Relaxed crystal structures

CsMnF3 (Pm-3m), relaxed in r2SCAN+U+rVV10:
{"group": "Pm-3m", "cell": {"a": 4.308}, "sites": [["Cs", "1a", 0, 0, 0], ["Mn", "1b", 0.5, 0.5, 0.5], ["F", "3c", 0, 0.5, 0.5]]}

Fr2MnF5 (C2), relaxed in r2SCAN+U+rVV10:
{"group": "C2", "cell": {"a": 14.561, "b": 6.188, "c": 7.874, "beta": 118.87}, "sites": [["Fr", "4c", 0.1716, 0.75, 0.2834], ["Fr", "4c", 0.474, 0.7465, 0.2354], ["Mn", "4c", 0.3131, 0.257, 0.2112], ["F", "4c", 0.2541, 0.466, 0.012], ["F", "4c", 0.3651, 0.0368, 0.3924], ["F", "4c", 0.3674, 0.4934, 0.4141], ["F", "4c", 0.186, 0.2454, 0.2163], ["F", "4c", 0.4284, 0.2434, 0.1708]]}

Cs2KMnF6 (I4/mmm), relaxed in r2SCAN+U+rVV10:
{"group": "I4/mmm", "cell": {"a": 6.242, "c": 9.251}, "sites": [["Mn", "2a", 0, 0, 0], ["K", "2b", 0, 0, 0.5], ["Cs", "4d", 0, 0.5, 0.25], ["F", "4e", 0, 0, 0.2263], ["F", "8h", 0.212, 0.212, 0]]}

KMnF4 (C2/m), relaxed in r2SCAN+U+rVV10:
{"group": "C2/m", "cell": {"a": 7.647, "b": 7.69, "c": 3.19, "beta": 110.58}, "sites": [["K", "2a", 0, 0, 0], ["Mn", "2d", 0, 0.5, 0.5], ["F", "4h", 0, 0.2652, 0.5], ["F", "4i", 0.3182, 0, -0.2195]]}
